Relaxed surfaces of LaZr4N4 (I4/m)

Miller indices refer to the conventional cell with roughly a = 7.6 Å, c = 4.6 Å. A slab's termination, or an adsorbate's site, needn't be the most stable one. Unless it was free, the lattice is the bulk crystal's, which may come from another functional.

A (310) slab with La3 beyond the crystal's formula (7 La, 16 N and 16 Zr atoms), relaxed in r2SCAN:
39
Lattice="4.5732 0 0 2.2866 12.0224 0 0 0 30.0668" pbc="T T F"
La 4.573 1.913 9.504
La 4.573 7.075 10.063
N 2.287 11.7 10.221
N 4.573 9.461 10.316
Zr 2.287 9.553 10.417
Zr 4.573 11.633 10.433
La 2.287 2.565 12.287
N 2.287 9.548 12.537
Zr 4.573 9.41 12.585
Zr 2.287 11.829 12.602
N 4.573 11.845 12.571
N 4.573 7.133 12.725
N 2.287 4.991 12.865
Zr 4.573 4.991 12.858
Zr 2.287 7.165 12.89
Zr 2.287 0.158 14.823
N 4.573 0.178 14.908
N 2.287 2.404 15.004
Zr 4.573 2.454 15.03
Zr 2.287 4.759 15.037
La 2.287 9.618 15.033
N 4.573 4.81 15.063
N 2.287 7.036 15.159
Zr 4.573 7.055 15.244
Zr 4.573 0.049 17.177
Zr 2.287 2.222 17.208
N 4.573 2.222 17.201
N 2.287 0.081 17.342
Zr 2.287 7.406 17.465
N 4.573 7.391 17.496
N 2.287 9.688 17.529
Zr 4.573 9.826 17.482
La 4.573 4.648 17.78
Zr 4.573 7.602 19.634
Zr 2.287 9.683 19.65
N 2.287 7.535 19.846
N 4.573 9.775 19.751
La 2.287 0.138 20.004
La 2.287 5.3 20.563

A (310) slab (5 La, 20 N and 20 Zr atoms), relaxed in r2SCAN:
45
Lattice="4.5732 0 0 2.2866 12.0224 0 0 0 25.5997" pbc="T T F"
La 4.573 2.374 7.619
N 4.573 9.541 7.9
N 4.574 5.004 8.041
N 2.286 11.801 7.998
Zr 2.287 5.099 8.125
Zr 2.287 9.525 8.092
N 2.287 7.222 8.158
Zr 4.573 11.686 8.16
Zr 4.574 7.28 8.325
N 2.287 4.812 10.236
N 2.287 0.148 10.336
Zr 4.574 0.184 10.289
N 4.573 2.392 10.289
Zr 4.573 4.717 10.262
Zr 2.287 2.436 10.444
N 4.573 7.036 10.5
La 4.573 9.588 10.523
Zr 2.287 7.074 10.559
N 0.001 0.002 12.545
Zr 4.574 12.008 12.558
N 2.287 2.25 12.693
Zr 4.573 2.259 12.744
La 2.287 4.809 12.8
N 2.286 7.368 12.907
Zr 4.573 7.359 12.856
Zr 2.286 9.632 13.042
N 4.573 9.616 13.055
Zr 2.286 2.544 15.041
La 4.574 0.03 15.077
N 4.573 2.582 15.099
Zr 2.286 7.182 15.156
Zr 4.573 4.901 15.337
N 4.573 7.226 15.311
Zr 4.573 9.433 15.311
N 2.287 9.47 15.264
N 2.286 4.806 15.364
Zr 4.573 2.338 17.275
N 2.287 2.396 17.442
Zr 2.287 9.954 17.44
Zr 2.286 0.092 17.508
Zr 2.286 4.519 17.475
N 4.572 4.614 17.558
N 4.573 9.84 17.602
N 4.573 0.077 17.699
La 4.573 7.244 17.981

A (310) slab with La7N2Zr4 beyond the crystal's formula (16 La, 38 N and 40 Zr atoms), relaxed in r2SCAN:
94
Lattice="9.1465 0 0 2.2866 12.0224 0 0 0 32.4713" pbc="T T F"
La 9.196 1.846 9.489
La 4.531 1.861 9.504
La 4.569 7.008 10.076
La 9.144 7.118 10.052
N 2.257 11.713 10.238
N 6.888 11.717 10.235
N 9.147 9.511 10.338
Zr 2.265 9.588 10.427
Zr 6.883 9.59 10.428
Zr 4.575 11.723 10.503
Zr 9.145 11.681 10.487
La 2.28 2.537 12.311
La 6.867 2.531 12.316
Zr 4.573 9.427 12.615
Zr 9.146 9.433 12.593
N 2.267 9.583 12.566
N 6.877 9.58 12.567
Zr 2.311 11.854 12.642
Zr 6.835 11.855 12.643
N 9.147 11.884 12.648
N 4.574 7.14 12.701
N 9.146 7.14 12.662
N 4.573 11.892 12.667
N 2.285 4.979 12.789
Zr 4.577 4.996 12.757
N 6.863 4.978 12.768
Zr 9.144 4.992 12.761
Zr 2.301 7.191 12.827
Zr 6.847 7.19 12.83
Zr 2.287 0.226 14.904
Zr 6.859 0.22 14.908
Zr 2.287 4.738 14.95
Zr 6.859 4.73 14.948
N 4.57 4.797 14.894
N 9.151 4.805 14.888
N 4.576 0.169 15.025
N 9.143 0.172 15.029
La 2.287 9.626 15.032
La 6.857 9.624 15.033
N 2.287 2.421 15.103
N 6.859 2.413 15.105
N 2.283 7.048 15.056
N 6.863 7.044 15.056
Zr 4.575 7.056 15.096
Zr 9.144 7.075 15.093
Zr 4.571 2.415 15.17
Zr 9.147 2.414 15.17
Zr 2.288 12.011 17.301
Zr 6.859 12.013 17.301
N 4.576 2.233 17.442
N 9.144 2.236 17.447
La 4.572 4.801 17.439
La 9.149 4.803 17.438
Zr 2.285 7.371 17.376
N 4.577 7.379 17.416
Zr 6.862 7.352 17.378
N 9.143 7.383 17.415
N 4.573 12.006 17.369
N 9.147 12.014 17.367
Zr 4.573 9.689 17.521
Zr 9.147 9.697 17.524
Zr 2.286 2.178 17.568
Zr 6.861 2.184 17.564
N 2.29 9.63 17.577
N 6.856 9.622 17.583
Zr 4.558 7.235 19.644
Zr 9.159 7.237 19.641
Zr 2.282 9.43 19.714
N 4.575 9.448 19.682
Zr 6.863 9.435 19.71
N 9.143 9.449 19.703
N 2.287 2.535 19.804
N 6.86 2.543 19.824
Zr 4.549 2.573 19.829
Zr 9.171 2.572 19.828
N 2.286 7.287 19.77
N 6.86 7.287 19.809
N 4.593 4.843 19.905
N 9.129 4.847 19.904
Zr 2.287 5 19.857
Zr 6.86 4.994 19.879
La 4.58 11.89 20.16
La 9.139 11.896 20.156
Zr 2.285 2.703 21.969
Zr 6.862 2.746 21.985
Zr 4.595 4.839 22.044
Zr 9.124 4.837 22.043
N 6.859 4.916 22.133
N 4.603 2.714 22.234
N 9.118 2.71 22.236
La 6.862 7.309 22.419
La 2.291 7.419 22.395
La 9.188 0.543 22.967
La 4.523 0.559 22.982

A (310) slab with La7N2Zr4 beyond the crystal's formula (16 La, 38 N and 40 Zr atoms), relaxed in r2SCAN:
94
Lattice="9.1465 0 0 2.2866 12.0224 0 0 0 32.4713" pbc="T T F"
La 4.569 2.03 9.64
La 9.148 2.275 9.726
La 4.545 7.186 10.026
La 9.172 7.188 10.022
N 4.594 9.535 10.276
N 9.126 9.537 10.275
N 6.859 11.765 10.292
Zr 6.86 9.647 10.423
Zr 2.285 9.572 10.461
Zr 4.567 11.726 10.501
Zr 9.152 11.729 10.501
La 2.259 2.523 12.278
La 6.887 2.521 12.284
Zr 4.552 9.451 12.576
Zr 9.167 9.454 12.575
N 2.286 9.566 12.588
N 6.859 9.597 12.554
Zr 4.576 4.99 12.742
Zr 9.145 4.99 12.745
N 4.577 7.144 12.651
N 9.143 7.149 12.653
Zr 2.286 11.863 12.719
N 4.579 11.893 12.669
Zr 6.859 11.87 12.651
N 9.138 11.892 12.669
N 2.289 4.986 12.787
N 6.858 4.99 12.788
Zr 2.285 7.189 12.826
Zr 6.862 7.185 12.832
Zr 2.288 0.223 14.914
Zr 6.858 0.222 14.916
Zr 2.287 4.733 14.939
Zr 6.86 4.731 14.943
N 4.572 4.805 14.862
N 9.149 4.804 14.875
N 4.572 0.172 15.026
N 9.147 0.16 15.037
N 2.286 7.052 15.047
N 6.861 7.057 15.042
La 6.859 9.627 15.036
N 2.285 2.42 15.097
N 6.861 2.42 15.101
Zr 4.572 7.079 15.094
Zr 9.147 7.077 15.099
La 2.286 9.619 15.052
Zr 4.573 2.409 15.164
Zr 9.146 2.412 15.163
Zr 2.287 12.018 17.307
Zr 6.86 12.015 17.308
N 4.573 2.245 17.434
N 9.147 2.233 17.445
La 4.574 4.808 17.419
La 9.147 4.8 17.435
Zr 2.288 7.348 17.378
Zr 6.86 7.35 17.372
N 4.574 7.374 17.424
N 9.146 7.37 17.43
N 4.575 12.007 17.374
N 9.146 12.007 17.371
Zr 4.573 9.694 17.533
Zr 9.146 9.695 17.528
Zr 2.285 2.182 17.557
Zr 6.862 2.183 17.555
N 2.288 9.622 17.609
N 6.858 9.623 17.596
Zr 4.575 7.237 19.645
Zr 9.144 7.242 19.639
Zr 2.284 9.437 19.729
N 4.571 9.441 19.685
Zr 6.861 9.437 19.726
N 9.149 9.436 19.684
N 2.281 2.534 19.803
N 6.868 2.535 19.802
Zr 4.574 2.564 19.753
Zr 9.147 2.557 19.821
N 2.283 7.283 19.82
N 6.863 7.278 19.818
N 9.147 4.83 19.917
N 4.573 4.861 19.883
Zr 2.308 4.976 19.896
Zr 6.84 4.973 19.896
La 4.6 11.904 20.193
La 9.119 11.906 20.187
Zr 2.293 2.7 21.97
Zr 6.855 2.698 21.97
Zr 9.146 4.78 22.049
Zr 4.574 4.855 22.01
N 9.147 2.662 22.179
N 2.266 4.891 22.196
N 6.88 4.89 22.196
La 2.315 7.241 22.445
La 6.834 7.239 22.45
La 4.571 0.129 22.746
La 9.151 0.374 22.831

A (310) slab with La5Zr2 beyond the crystal's formula (14 La, 36 N and 38 Zr atoms), relaxed in r2SCAN:
88
Lattice="4.5732 0 0 0 24.0447 0 0 0 30.0668" pbc="T T F"
La 0 0.196 7.928
La 2.287 14.199 9.743
La 2.287 19.451 9.766
La 0 7.04 9.924
N 0 0.057 10.336
N 2.287 2.431 10.317
N 0 9.536 10.305
N 2.287 11.72 10.275
Zr 0 16.992 10.311
Zr 0 2.394 10.395
Zr 2.287 9.604 10.382
Zr 0 11.679 10.45
N 2.287 21.867 10.364
Zr 0 21.95 10.39
Zr 2.287 0.14 10.542
N 0 4.618 10.463
Zr 2.287 4.529 10.606
La 0 14.458 12.305
Zr 2.287 17.11 12.448
N 2.287 9.5 12.512
N 0 17.057 12.453
Zr 2.287 21.607 12.526
N 0 21.688 12.501
Zr 0 9.384 12.56
N 0 11.811 12.588
Zr 2.287 11.79 12.633
Zr 0 19.321 12.609
N 2.287 19.331 12.597
N 0 7.137 12.75
N 2.287 4.916 12.813
Zr 0 4.96 12.767
N 2.287 23.892 12.807
Zr 0 23.955 12.75
La 2.287 2.376 12.885
Zr 2.287 7.163 12.868
Zr 0 16.793 14.62
N 2.287 16.879 14.664
Zr 0 12.207 14.843
N 2.287 12.202 14.938
N 0 14.438 14.948
N 0 19.092 14.898
Zr 2.287 19.103 14.931
La 2.287 9.618 15.033
Zr 2.287 14.466 14.989
La 0 21.64 15.033
Zr 2.287 0.133 15.136
N 0 4.797 15.119
Zr 2.287 4.77 15.078
N 2.287 7.034 15.129
N 0 0.144 15.169
Zr 0 7.029 15.224
Zr 0 2.443 15.447
N 2.287 2.357 15.403
Zr 2.287 12.073 17.198
La 2.287 16.859 17.181
N 0 12.099 17.317
Zr 0 14.276 17.3
N 2.287 14.32 17.254
Zr 0 19.325 17.316
N 2.287 19.389 17.26
Zr 2.287 7.446 17.434
N 0 7.425 17.479
Zr 0 9.852 17.506
Zr 2.287 21.673 17.541
N 2.287 23.949 17.47
Zr 0 23.96 17.458
Zr 2.287 2.126 17.619
N 0 2.179 17.614
N 2.287 9.735 17.555
N 0 21.592 17.566
La 0 4.778 17.762
Zr 2.287 14.707 19.461
Zr 2.287 19.096 19.525
Zr 0 7.557 19.617
N 0 14.617 19.604
Zr 2.287 9.631 19.684
Zr 0 16.841 19.672
N 2.287 16.805 19.749
N 0 19.178 19.731
Zr 0 21.33 19.677
N 2.287 21.414 19.703
Zr 0 2.244 19.756
N 2.287 7.515 19.791
N 0 9.7 19.762
La 0 12.196 20.142
La 2.287 5.037 20.324
La 2.287 23.829 20.301
La 0 19.04 22.139
